Relaxed crystal structures

BeF2 (P-4m2), relaxed in PBE:
{"group": "P-4m2", "cell": {"a": 6.719, "c": 6.227}, "sites": [["Be", "1a", 0, 0, 0], ["Be", "4j", 0.2697, 0, 0.3807], ["F", "4j", 0.1906, 0, 0.1443], ["F", "4i", 0.1898, 0.1898, 0.5], ["F", "2g", 0, 0.5, 0.619]]}

BeF2 (P42/mmc), relaxed in PBE:
{"group": "P4_2/mmc", "cell": {"a": 6.534, "c": 8.666}, "sites": [["Be", "2e", 0, 0, 0.25], ["Be", "4l", 0.3303, 0, 0.5], ["F", "8o", 0, 0.1959, 0.147], ["F", "4m", 0.1747, 0.5, 0]]}

BeF2 (F-43m), relaxed in PBE:
{"group": "F-43m", "cell": {"a": 10.947}, "sites": [["Be", "4a", 0, 0, 0], ["Be", "16e", 0.163, 0.163, 0.163], ["F", "16e", 0.0822, 0.0822, 0.0822], ["F", "24g", 0.0868, 0.25, 0.25]]}

BeF2 (I-4), relaxed in PBE:
{"group": "I-4", "cell": {"a": 7.413, "c": 10.904}, "sites": [["Be", "2a", 0, 0, 0], ["Be", "8g", 0.0379, 0.3223, 0.1628], ["F", "8g", 0.0738, 0.1565, 0.0819], ["F", "8g", 0.2022, 0.3684, 0.2501], ["F", "4f", 0, 0.5, 0.0864]]}

BeF2 (Imm2), relaxed in PBE:
{"group": "Imm2", "cell": {"a": 7.725, "b": 7.04, "c": 11.281}, "sites": [["Be", "4c", 0.1729, 0, 0.9181], ["Be", "4d", 0, 0.2963, 0.0398], ["Be", "2b", 0, 0.5, 0.2601], ["F", "2a", 0, 0, 0.8429], ["F", "8e", 0.1641, 0.1822, -0.0011], ["F", "4c", 0.3355, 0, 0.8396], ["F", "2b", 0, 0.5, 0.9837], ["F", "4d", 0, 0.3202, 0.1778]]}

BeF2 (Amm2), relaxed in PBE:
{"group": "Amm2", "cell": {"a": 6.753, "b": 7.727, "c": 11.651}, "sites": [["Be", "4d", 0, 0.1729, 0.9215], ["Be", "4c", 0.2712, 0, 0.066], ["Be", "2a", 0, 0, 0.2683], ["F", "2a", 0, 0, 0.849], ["F", "8f", 0.1888, 0.164, 0.0011], ["F", "4d", 0, 0.3354, 0.8459], ["F", "2b", 0.5, 0, 0.0665], ["F", "4c", 0.1904, 0, 0.1918]]}
